Relaxed point defects in Ti2Sn3O10 (P-421m)

Each is one defect in a periodic cell, named by the atoms that it adds and removes. Nearby atoms may have rearranged, and its site needn't be the most stable one. Unless it was free, the lattice is the bulk crystal's, which may come from another functional.

O in place of one Ti atom (O81Sn24Ti15, charge -1, atomic moments summing to 0.9 μB), loosely relaxed in r2SCAN+rVV10:
120
Lattice="9.3584 0 0 0 9.3584 0 0 0 15.5417" pbc="T T T"
O 8.903 2.796 0.343
O 7.849 0.779 0.74
O 3.257 0.922 0.719
Ti 4.686 2.345 0.723
O 1.561 3.849 0.74
O 6.08 3.791 0.713
O 3.284 5.641 0.729
O 7.908 5.618 0.712
Ti 9.353 7.012 0.723
O 1.418 8.441 0.719
O 6.057 8.414 0.729
Ti 4.592 7.106 0.8
Ti 7.03 0.008 2.174
Ti 2.229 0.111 2.214
O 5.614 1.419 2.157
O 3.756 3.27 2.157
Ti 2.331 4.668 2.175
Ti 7.02 4.678 2.202
O 0.921 6.084 2.157
O 5.583 6.116 2.151
O 8.428 7.942 2.157
O 3.728 7.97 2.191
O 0.988 1.353 2.272
O 8.288 3.41 2.347
O 3.272 0.88 3.733
O 7.905 0.885 3.707
Sn 9.344 2.355 3.674
O 1.454 3.793 3.708
O 6.04 3.845 3.742
O 3.247 5.587 3.734
O 7.853 5.658 3.742
O 1.46 8.426 3.733
O 6.111 8.451 3.734
Sn 4.679 2.342 3.755
Sn 4.681 7.017 3.766
Sn 9.356 7.019 3.755
Sn 2.335 0.005 5.339
O 0.903 1.436 5.327
O 8.449 3.249 5.334
Sn 2.349 4.681 5.336
Sn 7.015 4.683 5.342
Sn 7.018 9.349 5.336
O 5.605 1.44 5.359
O 3.757 3.23 5.372
O 0.9 6.094 5.36
O 5.583 6.115 5.389
O 3.765 7.933 5.375
O 8.469 7.941 5.372
Sn 0.007 2.333 6.936
O 3.253 0.901 6.966
O 7.93 0.905 6.958
Sn 4.689 2.329 6.97
O 1.436 3.768 6.958
O 6.114 3.766 6.963
O 3.244 5.587 6.969
O 7.933 5.584 6.963
Sn 0.011 7.009 6.971
Sn 4.67 7.029 6.976
O 1.439 8.445 6.966
O 6.112 8.454 6.969
O 0.913 1.427 8.566
O 5.6 1.427 8.586
O 3.78 3.239 8.582
O 8.453 3.245 8.55
Sn 2.345 4.667 8.573
Sn 7.027 4.672 8.567
O 0.913 6.098 8.586
O 5.599 6.099 8.567
O 3.78 7.918 8.599
O 8.459 7.918 8.582
Sn 2.347 9.352 8.573
Sn 7.032 9.353 8.573
O 3.263 0.9 10.184
O 7.945 0.892 10.187
Sn 4.689 2.338 10.199
Sn 9.344 2.354 10.159
O 1.447 3.754 10.187
O 6.121 3.767 10.185
O 3.261 5.572 10.186
O 7.931 5.577 10.185
Sn 0.002 7.009 10.198
Sn 4.721 6.977 10.19
O 1.44 8.435 10.184
O 6.126 8.438 10.186
O 0.929 1.411 11.758
O 5.609 1.457 11.816
O 3.795 3.225 11.831
O 8.485 3.213 11.806
Sn 7.049 4.649 11.808
Sn 2.352 4.671 11.805
O 0.883 6.089 11.816
O 5.598 6.1 11.831
O 3.805 7.893 11.784
O 8.473 7.904 11.831
Sn 2.375 9.323 11.785
Sn 7.028 9.346 11.805
O 3.351 0.892 13.337
Ti 0.141 2.2 13.277
Ti 4.689 2.303 13.349
Ti 0.036 7.009 13.349
Ti 4.637 7.061 13.324
O 1.448 8.348 13.337
O 7.963 0.946 13.384
O 1.393 3.735 13.385
O 6.114 3.733 13.407
O 3.291 5.63 13.358
O 7.965 5.584 13.407
O 6.068 8.408 13.358
O 1.03 1.309 14.544
O 5.603 1.426 14.806
O 3.78 3.245 14.779
O 8.416 3.282 14.824
Ti 6.826 4.872 14.825
O 0.915 6.095 14.807
O 5.546 6.152 14.79
O 3.753 7.945 14.775
O 8.453 7.918 14.779
Ti 2.328 0.011 14.851
Ti 2.351 4.656 14.858
Ti 7.042 9.348 14.858

O in place of one Ti atom (O81Sn24Ti15, charge -3, atomic moments summing to 0.9 μB), loosely relaxed in r2SCAN+rVV10:
120
Lattice="9.3584 0 0 0 9.3584 0 0 0 15.5417" pbc="T T T"
O 7.857 0.796 0.75
O 3.287 0.899 0.744
Ti 4.678 2.334 0.725
O 1.544 3.841 0.75
O 6.081 3.794 0.71
O 3.267 5.634 0.74
O 7.905 5.617 0.71
Ti 0.005 7.02 0.725
O 1.441 8.41 0.745
O 6.064 8.432 0.74
Ti 4.61 7.089 0.82
O 5.588 6.11 2.15
Ti 7.034 0.018 2.165
Ti 2.247 0.093 2.205
O 5.628 1.43 2.175
O 3.753 3.267 2.166
Ti 7.071 4.627 2.196
Ti 2.321 4.664 2.165
O 0.91 6.069 2.175
O 8.43 7.945 2.166
O 3.739 7.959 2.213
O 1.008 1.332 2.287
O 8.303 3.396 2.369
O 7.915 0.882 3.727
Sn 0.002 2.338 3.674
O 1.458 3.783 3.727
O 3.287 0.874 3.757
Sn 4.677 2.347 3.753
O 6.032 3.846 3.763
O 3.251 5.582 3.754
O 7.852 5.666 3.763
Sn 4.701 6.997 3.766
Sn 9.351 7.021 3.753
O 1.465 8.411 3.757
O 6.116 8.447 3.754
Sn 2.348 4.68 5.336
Sn 7.027 4.671 5.337
Sn 7.019 9.35 5.336
Sn 2.345 9.354 5.337
O 0.911 1.429 5.35
O 5.609 1.445 5.373
O 3.755 3.226 5.389
O 8.458 3.239 5.353
O 0.895 6.09 5.373
O 5.592 6.106 5.409
O 3.775 7.923 5.386
O 8.472 7.943 5.389
O 3.257 0.896 6.975
O 7.929 0.904 6.968
Sn 0.009 2.331 6.952
Sn 4.69 2.329 6.975
O 1.436 3.769 6.968
O 6.121 3.762 6.972
O 3.241 5.585 6.977
O 7.937 5.577 6.971
Sn 0.011 7.009 6.975
Sn 4.675 7.023 6.979
O 1.444 8.442 6.975
O 6.113 8.457 6.977
O 0.91 1.43 8.582
O 5.596 1.429 8.59
O 3.781 3.239 8.582
O 8.461 3.237 8.575
Sn 2.343 4.666 8.58
Sn 7.031 4.668 8.574
O 0.911 6.102 8.59
O 5.597 6.102 8.572
O 3.781 7.917 8.599
O 8.46 7.917 8.582
Sn 2.345 9.353 8.582
Sn 7.032 9.356 8.58
O 3.256 0.904 10.182
O 7.944 0.89 10.182
Sn 4.688 2.339 10.212
Sn 9.354 2.344 10.215
O 1.45 3.754 10.182
O 6.112 3.776 10.176
O 3.251 5.576 10.182
O 7.923 5.586 10.176
Sn 0.001 7.011 10.212
Sn 4.712 6.986 10.205
O 1.435 8.443 10.182
O 6.123 8.448 10.183
O 0.906 1.434 11.808
O 5.638 1.478 11.803
O 3.771 3.216 11.815
O 8.471 3.227 11.81
Sn 2.346 4.666 11.817
Sn 7.035 4.663 11.817
O 0.862 6.061 11.803
O 5.587 6.111 11.811
O 3.787 7.911 11.771
O 8.482 7.927 11.815
Sn 2.343 9.355 11.809
Sn 7.032 9.353 11.817
O 3.425 0.864 13.311
Ti 4.617 7.082 13.336
O 1.476 8.274 13.311
O 7.96 0.937 13.398
Ti 0.08 2.261 13.422
Ti 4.69 2.306 13.359
O 1.403 3.739 13.398
O 6.026 3.795 13.377
O 3.281 5.629 13.358
O 7.904 5.672 13.377
Ti 0.034 7.008 13.359
O 6.069 8.417 13.358
O 1.146 1.193 14.454
O 8.251 3.445 14.477
O 5.615 1.448 14.809
O 3.768 3.227 14.792
Ti 6.81 4.887 14.848
O 0.892 6.083 14.809
O 5.524 6.174 14.794
O 3.774 7.924 14.779
O 8.47 7.93 14.792
Ti 2.347 4.652 14.87
Ti 2.358 9.34 14.857
Ti 7.047 9.352 14.869
O 8.927 2.773 15.396

O in place of one Ti atom (O81Sn24Ti15, charge -5, atomic moments summing to 0.9 μB), loosely relaxed in r2SCAN+rVV10:
120
Lattice="9.3584 0 0 0 9.3584 0 0 0 15.5417" pbc="T T T"
Ti 4.679 2.344 0.726
O 3.286 5.623 0.748
Ti 9.354 7.018 0.725
O 6.075 8.412 0.747
O 7.814 0.8 0.782
O 3.296 0.888 0.755
O 6.055 3.791 0.76
O 1.54 3.884 0.782
O 7.908 5.639 0.758
Ti 4.682 7.016 0.773
O 1.452 8.399 0.758
Ti 2.292 0.046 2.184
Ti 7.016 0 2.167
O 5.613 1.415 2.192
O 3.741 3.261 2.193
Ti 7.065 4.632 2.184
Ti 2.339 4.681 2.168
O 0.923 6.083 2.192
O 5.601 6.098 2.196
O 3.758 7.94 2.193
O 8.435 7.955 2.192
O 1.054 1.285 2.374
O 8.304 3.393 2.369
O 7.907 0.89 3.744
Sn 9.357 2.34 3.665
O 1.449 3.79 3.745
O 3.325 0.841 3.782
Sn 4.678 2.339 3.761
O 6.033 3.835 3.78
O 3.25 5.591 3.783
O 7.861 5.664 3.781
Sn -0.001 7.018 3.761
Sn 4.677 7.02 3.766
O 1.497 8.372 3.781
O 6.106 8.447 3.782
Sn 2.334 0.003 5.34
Sn 7.02 0.002 5.341
Sn 2.336 4.676 5.341
Sn 7.02 4.676 5.339
O 0.904 1.435 5.363
O 5.611 1.454 5.395
O 3.745 3.224 5.395
O 8.452 3.244 5.363
O 0.884 6.085 5.395
O 5.586 6.111 5.409
O 3.77 7.927 5.411
O 8.472 7.951 5.394
O 3.247 0.904 6.98
O 7.927 0.909 6.974
Sn 4.677 2.339 6.982
Sn 9.357 2.339 6.96
O 1.429 3.77 6.975
O 6.108 3.774 6.979
O 3.24 5.58 6.981
O 7.922 5.588 6.979
Sn 4.678 7.018 6.986
Sn 9.357 7.018 6.982
O 1.433 8.449 6.98
O 6.116 8.456 6.981
Sn 2.335 0.002 8.588
Sn 7.025 0.007 8.584
O 0.903 1.434 8.583
O 5.59 1.436 8.584
O 3.767 3.242 8.584
O 8.452 3.243 8.583
Sn 2.332 4.672 8.584
Sn 7.019 4.676 8.587
O 0.902 6.107 8.584
O 5.585 6.111 8.583
O 3.77 7.925 8.583
O 8.454 7.93 8.584
O 3.267 0.891 10.172
O 7.925 0.905 10.173
Sn 4.678 2.339 10.216
Sn 9.356 2.339 10.244
O 1.432 3.771 10.172
O 6.09 3.787 10.172
O 3.243 5.582 10.175
O 7.909 5.606 10.171
Sn 4.678 7.018 10.213
Sn 9.357 7.018 10.216
O 1.447 8.429 10.173
O 6.114 8.453 10.174
Sn 2.329 0.01 11.831
O 0.905 1.434 11.8
O 5.643 1.492 11.789
O 3.715 3.186 11.79
O 8.453 3.244 11.803
Sn 2.338 4.677 11.817
Sn 7.029 4.668 11.829
O 0.844 6.051 11.788
O 5.579 6.121 11.78
O 3.782 7.917 11.78
O 8.509 7.979 11.79
Sn 7.017 9.356 11.816
O 3.487 0.831 13.302
O 5.875 3.847 13.302
O 7.853 5.816 13.306
O 1.51 8.205 13.298
O 7.928 0.91 13.393
Ti 4.68 2.337 13.36
O 1.428 3.768 13.395
O 3.281 5.621 13.361
Ti 0.004 7.018 13.36
Ti 4.681 7.017 13.371
O 6.076 8.415 13.363
Ti 0.003 2.335 13.557
O 1.23 1.093 14.328
O 8.124 3.558 14.352
O 5.616 1.47 14.818
O 3.741 3.21 14.817
Ti 6.966 4.731 14.83
O 0.871 6.081 14.818
O 5.553 6.144 14.79
O 3.806 7.891 14.79
O 8.489 7.956 14.816
Ti 2.4 9.297 14.836
Ti 7.051 0.034 14.863
Ti 2.307 4.648 14.865
O 0.021 2.324 15.363

O in place of one Sn atom (O81Sn23Ti16, charge -2), loosely relaxed in r2SCAN+rVV10:
120
Lattice="9.3584 0 0 0 9.3584 0 0 0 15.5417" pbc="T T T"
O 3.264 0.896 0.706
O 7.927 0.898 0.704
Ti 4.624 2.336 0.715
O 1.411 3.76 0.73
O 6.016 3.803 0.692
O 3.203 5.569 0.737
O 7.872 5.651 0.698
Ti 9.278 7.026 0.715
Ti 4.734 7.093 0.732
O 1.422 8.417 0.707
O 6.093 8.432 0.706
Ti 9.342 2.318 0.868
O 8.286 3.342 1.905
O 0.973 1.358 2.06
O 5.608 1.433 2.131
Ti 2.332 4.731 2.105
O 0.895 6.072 2.134
O 5.554 6.063 2.143
O 3.722 7.935 2.122
Ti 2.253 0.071 2.219
O 3.684 3.252 2.184
Ti 7.024 4.639 2.156
O 8.444 7.976 2.161
Ti 7.111 0.12 2.295
O 3.265 0.865 3.708
O 7.85 0.905 3.695
Sn 4.681 2.328 3.74
O 6.142 3.762 3.721
O 3.176 5.523 3.714
O 7.885 5.624 3.677
Sn 0.016 7.015 3.743
Sn 4.636 7.023 3.716
O 1.483 8.41 3.706
O 6.104 8.427 3.72
O 1.235 3.876 3.856
O 9.326 3.167 4.065
Sn 7.044 0.003 5.314
O 5.578 1.409 5.346
O 8.738 3.499 5.346
Sn 7.024 4.725 5.292
O 5.537 6.082 5.339
Sn 2.339 9.355 5.35
O 3.781 3.249 5.359
Sn 2.354 4.687 5.398
O 0.919 6.119 5.375
O 3.761 7.908 5.356
O 8.474 7.929 5.362
O 0.928 1.311 5.463
O 7.889 0.963 6.946
O 6.205 3.71 6.898
O 7.913 5.613 6.938
O 6.147 8.435 6.949
O 3.313 0.867 6.992
Sn 0.11 2.246 6.953
Sn 4.708 2.323 6.961
O 1.495 3.74 7.003
O 3.259 5.604 6.99
Sn 0.021 7.019 6.976
Sn 4.698 7.029 6.967
O 1.515 8.363 7.007
O 8.512 3.229 8.542
Sn 7.06 4.642 8.542
Sn 7.04 0.006 8.561
O 0.927 1.374 8.625
O 5.604 1.423 8.583
O 3.828 3.265 8.573
Sn 2.361 4.669 8.592
O 0.889 6.064 8.589
O 5.6 6.06 8.561
O 3.827 7.916 8.6
O 8.48 7.943 8.576
Sn 2.379 9.328 8.585
O 3.265 0.903 10.19
O 7.92 0.908 10.184
Sn 0.01 2.323 10.211
Sn 4.699 2.331 10.2
O 1.461 3.739 10.185
O 6.147 3.743 10.162
O 3.252 5.584 10.191
O 7.928 5.582 10.163
Sn 0.007 7.006 10.199
Sn 4.717 6.986 10.205
O 1.467 8.406 10.189
O 6.141 8.425 10.168
O 0.895 1.416 11.825
O 5.576 1.432 11.821
O 3.792 3.235 11.811
O 8.475 3.231 11.814
Sn 2.338 4.665 11.795
Sn 7.035 4.663 11.787
O 0.883 6.094 11.82
O 5.581 6.091 11.821
O 3.8 7.902 11.808
O 8.469 7.91 11.81
Sn 2.349 9.343 11.802
Sn 7.014 9.342 11.795
O 3.286 0.924 13.37
O 7.933 0.922 13.37
Ti 4.648 2.316 13.354
Ti 9.319 2.282 13.409
O 1.401 3.731 13.372
O 6.07 3.737 13.36
O 3.25 5.604 13.379
O 7.937 5.625 13.369
Ti 4.662 7.002 13.381
Ti 9.35 7.009 13.354
O 1.41 8.395 13.367
O 6.08 8.418 13.374
O 8.419 3.26 14.746
O 0.913 1.403 14.771
O 5.576 1.435 14.801
O 3.737 3.239 14.778
Ti 7.011 4.623 14.804
Ti 2.266 4.659 14.788
O 0.882 6.091 14.793
O 5.563 6.099 14.776
O 3.754 7.916 14.778
O 8.444 7.937 14.775
Ti 2.286 9.346 14.852
Ti 6.964 9.353 14.854

O in place of one Sn atom (O81Sn23Ti16, charge -4), loosely relaxed in r2SCAN+rVV10:
120
Lattice="9.3584 0 0 0 9.3584 0 0 0 15.5417" pbc="T T T"
O 3.266 0.89 0.705
O 7.935 0.887 0.7
Ti 4.618 2.28 0.719
O 1.405 3.741 0.685
O 6.014 3.801 0.677
O 3.213 5.573 0.732
O 7.889 5.624 0.706
Ti 9.27 6.978 0.715
Ti 4.698 7.086 0.746
O 1.414 8.45 0.698
O 6.083 8.429 0.689
Ti 9.348 2.354 0.896
O 8.211 3.273 1.96
O 0.979 1.358 2.059
O 5.613 1.416 2.138
O 3.744 3.239 2.145
O 5.56 6.071 2.13
O 0.957 6.184 2.062
O 3.733 7.947 2.135
Ti 2.242 0.052 2.215
Ti 7 4.611 2.204
O 8.426 7.96 2.155
Ti 7.116 0.091 2.286
Ti 2.267 4.592 2.269
O 0.763 4.188 3.275
O 3.268 0.852 3.713
O 7.874 0.867 3.674
Sn 4.68 2.311 3.748
O 6.067 3.799 3.707
O 3.192 5.578 3.732
O 7.843 5.63 3.677
Sn 0.014 6.973 3.723
Sn 4.665 7.014 3.734
O 1.47 8.397 3.702
O 6.107 8.431 3.74
O 1.776 3.387 3.933
Sn 7.083 0.018 5.321
Sn 7.043 4.65 5.336
Sn 2.312 9.353 5.347
O 5.605 1.41 5.358
O 3.846 3.247 5.397
O 8.434 3.31 5.433
Sn 2.397 4.676 5.412
O 0.9 6.048 5.356
O 5.558 6.062 5.355
O 3.755 7.906 5.364
O 8.491 7.911 5.351
O 0.864 1.26 5.475
Sn 0 2.334 6.862
O 6.14 8.429 6.945
O 3.308 0.859 6.983
O 7.886 0.908 6.99
Sn 4.715 2.304 6.986
O 1.483 3.748 6.997
O 6.074 3.79 6.998
O 3.261 5.601 7.017
O 7.865 5.662 6.985
Sn 0.014 6.99 6.967
Sn 4.703 7.023 6.971
O 1.518 8.319 7.002
O 0.898 1.41 8.572
O 5.592 1.402 8.609
O 3.778 3.221 8.597
O 8.475 3.248 8.575
Sn 2.34 4.647 8.601
Sn 7.034 4.663 8.57
O 0.881 6.054 8.597
O 5.588 6.099 8.6
O 3.804 7.937 8.599
O 8.482 7.93 8.582
Sn 7.025 9.331 8.573
Sn 2.336 9.351 8.567
O 3.239 0.902 10.186
O 7.916 0.893 10.18
Sn 4.679 2.324 10.213
Sn 9.352 2.316 10.188
O 1.44 3.74 10.203
O 6.109 3.757 10.179
O 3.234 5.574 10.199
O 7.912 5.59 10.188
Sn 4.676 7.004 10.214
Sn 9.357 7.005 10.202
O 1.444 8.418 10.177
O 6.128 8.424 10.191
Sn 7.022 0 11.807
O 0.876 1.418 11.812
O 5.569 1.431 11.818
O 3.78 3.23 11.818
O 8.451 3.222 11.803
Sn 2.321 4.657 11.823
Sn 7.013 4.659 11.798
O 0.884 6.107 11.815
O 5.563 6.097 11.819
O 3.771 7.91 11.811
O 8.467 7.916 11.808
Sn 2.324 9.348 11.797
O 3.271 0.93 13.356
O 7.928 0.928 13.377
Ti 4.627 2.307 13.369
Ti 0.006 2.358 13.42
O 1.381 3.728 13.369
O 6.062 3.738 13.364
O 3.252 5.601 13.376
O 7.937 5.622 13.358
Ti 4.677 7.018 13.389
Ti 9.321 6.982 13.356
O 1.4 8.404 13.364
O 6.069 8.413 13.359
O 0.901 1.406 14.773
O 5.578 1.426 14.784
O 3.743 3.232 14.776
O 8.406 3.26 14.765
Ti 6.974 4.608 14.833
O 0.883 6.103 14.78
O 5.569 6.102 14.769
O 3.741 7.919 14.77
O 8.432 7.936 14.756
Ti 2.247 9.339 14.838
Ti 2.354 4.724 14.892
Ti 7.012 9.355 14.85

O in place of one Sn atom (O81Sn23Ti16, charge -1, atomic moments summing to 0.9 μB), loosely relaxed in r2SCAN+rVV10:
120
Lattice="9.3584 0 0 0 9.3584 0 0 0 15.5417" pbc="T T T"
O 3.267 0.894 0.712
O 7.929 0.917 0.712
Ti 4.616 2.314 0.708
O 1.435 3.776 0.727
O 6.049 3.79 0.71
O 3.236 5.59 0.691
O 7.883 5.64 0.711
Ti 9.283 7.016 0.708
Ti 4.761 7.106 0.72
O 1.428 8.413 0.714
O 6.106 8.443 0.717
Ti 9.353 2.328 0.891
O 8.346 3.357 1.999
Ti 2.4 4.774 2.04
O 0.98 1.367 2.064
O 5.604 1.428 2.134
Ti 7.023 4.648 2.141
O 3.717 7.933 2.125
Ti 2.264 0.053 2.203
O 3.688 3.264 2.18
O 0.911 6.047 2.156
O 5.556 6.065 2.154
O 8.444 7.969 2.153
Ti 7.112 0.123 2.293
O 3.247 0.879 3.71
O 7.859 0.903 3.699
Sn 4.677 2.33 3.732
O 6.131 3.766 3.72
O 3.158 5.511 3.712
O 7.895 5.609 3.695
Sn 0.007 7.022 3.735
Sn 4.633 7.036 3.713
O 1.467 8.426 3.706
O 6.101 8.434 3.723
O 1.193 3.775 3.887
O 0.068 3.006 4.115
Sn 2.329 0.002 5.335
Sn 7.04 0.011 5.312
O 5.568 1.416 5.344
O 8.727 3.439 5.305
Sn 6.984 4.735 5.282
O 5.511 6.09 5.341
O 3.752 3.246 5.351
Sn 2.381 4.726 5.419
O 0.917 6.11 5.362
O 3.738 7.902 5.356
O 8.464 7.924 5.359
O 0.895 1.341 5.452
O 7.894 0.965 6.947
O 6.197 3.709 6.889
O 7.935 5.568 6.912
O 6.142 8.449 6.943
O 3.277 0.883 6.976
Sn 0.101 2.25 7.002
Sn 4.696 2.323 6.958
O 1.474 3.754 6.987
O 3.265 5.613 7.01
Sn 0.01 7.016 6.968
Sn 4.697 7.047 6.971
O 1.475 8.403 6.989
Sn 7.052 4.645 8.539
Sn 7.035 0.008 8.563
O 0.933 1.385 8.639
O 5.594 1.422 8.575
O 8.504 3.231 8.555
O 3.814 3.263 8.566
Sn 2.349 4.668 8.596
O 0.894 6.078 8.579
O 5.613 6.079 8.554
O 3.819 7.922 8.597
O 8.459 7.928 8.568
Sn 2.374 9.328 8.585
O 3.263 0.902 10.188
O 7.923 0.906 10.184
Sn 0.005 2.327 10.233
Sn 4.695 2.33 10.195
O 1.452 3.748 10.189
O 6.138 3.748 10.157
O 3.259 5.587 10.182
O 7.933 5.574 10.159
Sn 0 7.009 10.194
Sn 4.718 6.991 10.204
O 1.456 8.412 10.184
O 6.134 8.434 10.17
O 0.894 1.416 11.836
O 5.578 1.437 11.82
O 3.791 3.236 11.81
O 8.465 3.228 11.828
Sn 2.349 4.679 11.786
Sn 7.031 4.663 11.784
O 0.887 6.102 11.818
O 5.585 6.097 11.82
O 3.798 7.901 11.81
O 8.466 7.908 11.812
Sn 2.347 9.342 11.798
Sn 7.012 9.343 11.797
Ti 4.64 2.31 13.346
Ti 9.344 7 13.348
O 3.285 0.923 13.371
O 7.938 0.92 13.376
Ti 9.32 2.277 13.423
O 1.4 3.73 13.354
O 6.072 3.739 13.366
O 3.258 5.606 13.377
O 7.941 5.622 13.37
Ti 4.671 7.008 13.378
O 1.41 8.399 13.372
O 6.085 8.422 13.38
O 0.92 1.408 14.781
O 5.581 1.435 14.801
O 3.743 3.236 14.778
O 8.429 3.263 14.766
Ti 2.259 4.642 14.753
Ti 7.013 4.608 14.794
O 0.884 6.086 14.789
O 5.576 6.106 14.782
O 3.765 7.925 14.782
O 8.449 7.933 14.787
Ti 2.279 9.337 14.839
Ti 6.978 0.006 14.854

O in place of one Sn atom (O81Sn23Ti16, charge -3, atomic moments summing to 0.9 μB), loosely relaxed in r2SCAN+rVV10:
120
Lattice="9.3584 0 0 0 9.3584 0 0 0 15.5417" pbc="T T T"
O 3.277 0.882 0.709
O 7.931 0.894 0.708
Ti 4.632 2.254 0.706
O 1.418 3.736 0.689
O 6.045 3.785 0.699
O 3.203 5.544 0.738
O 7.893 5.627 0.71
Ti 9.278 6.97 0.718
Ti 4.725 7.108 0.732
O 1.422 8.432 0.708
O 6.086 8.429 0.695
Ti 9.345 2.32 0.887
O 8.275 3.299 1.987
O 0.993 1.363 2.056
O 5.615 1.414 2.143
O 3.735 3.238 2.142
O 0.952 6.144 2.115
O 5.56 6.067 2.137
O 3.728 7.929 2.141
O 8.431 7.96 2.148
Ti 2.253 0.038 2.215
Ti 2.329 4.607 2.153
Ti 7.003 4.636 2.206
Ti 7.111 0.09 2.296
O 0.69 4.081 3.248
O 3.271 0.858 3.708
O 7.882 0.865 3.672
Sn 4.685 2.316 3.742
O 6.066 3.806 3.703
O 3.17 5.536 3.728
O 7.849 5.632 3.684
Sn 4.656 7.004 3.732
Sn 9.353 7.008 3.73
O 1.467 8.411 3.708
O 6.103 8.434 3.746
O 1.677 3.421 3.906
Sn 2.316 0.01 5.349
Sn 7.074 0.032 5.325
Sn 7.042 4.647 5.341
O 0.89 6.048 5.345
O 0.927 1.342 5.449
O 5.601 1.431 5.359
O 3.796 3.243 5.376
O 8.432 3.311 5.426
Sn 2.401 4.708 5.439
O 5.553 6.06 5.353
O 3.739 7.897 5.359
O 8.482 7.921 5.358
Sn 0.003 2.343 6.856
O 6.135 8.446 6.944
O 3.316 0.85 6.989
O 7.91 0.899 6.985
Sn 4.699 2.314 6.983
O 1.477 3.774 6.999
O 6.056 3.798 6.994
O 3.27 5.612 7.032
O 7.862 5.66 6.986
Sn 0.004 6.993 6.972
Sn 4.709 7.034 6.973
O 1.488 8.35 6.994
O 0.901 1.425 8.569
O 5.601 1.417 8.601
O 3.771 3.221 8.599
O 8.47 3.243 8.571
Sn 2.34 4.654 8.61
Sn 7.029 4.66 8.569
O 0.889 6.07 8.597
O 5.592 6.11 8.601
O 3.794 7.933 8.599
O 8.472 7.926 8.59
Sn 7.03 9.341 8.573
Sn 2.329 9.353 8.57
O 3.243 0.897 10.188
O 7.918 0.892 10.188
Sn 4.682 2.319 10.21
Sn 9.352 2.319 10.188
O 1.431 3.749 10.203
O 6.105 3.76 10.184
O 3.239 5.577 10.203
O 7.915 5.583 10.189
Sn 4.676 7.01 10.216
Sn 9.354 7.004 10.207
O 1.436 8.425 10.184
O 6.119 8.436 10.189
O 0.882 1.425 11.815
O 5.572 1.432 11.824
O 3.777 3.226 11.818
O 8.454 3.222 11.811
Sn 2.322 4.657 11.811
Sn 7.015 4.66 11.8
O 0.886 6.106 11.822
O 5.568 6.104 11.823
O 3.773 7.909 11.82
O 8.463 7.91 11.818
Sn 2.326 9.349 11.8
Sn 7.016 9.35 11.806
O 3.274 0.928 13.364
O 7.935 0.92 13.379
Ti 4.624 2.305 13.354
Ti 9.353 2.34 13.408
O 1.388 3.726 13.373
O 6.063 3.738 13.368
O 3.256 5.596 13.372
O 7.94 5.62 13.365
Ti 4.685 7.014 13.381
Ti 9.318 6.975 13.354
O 1.399 8.403 13.369
O 6.073 8.409 13.37
O 0.903 1.401 14.774
O 5.587 1.421 14.782
O 3.752 3.228 14.785
O 8.413 3.255 14.764
Ti 6.982 4.591 14.832
Ti 2.341 4.697 14.83
O 0.891 6.093 14.786
O 5.563 6.095 14.78
O 3.742 7.91 14.778
O 8.442 7.93 14.776
Ti 2.244 9.329 14.835
Ti 7.021 9.355 14.846
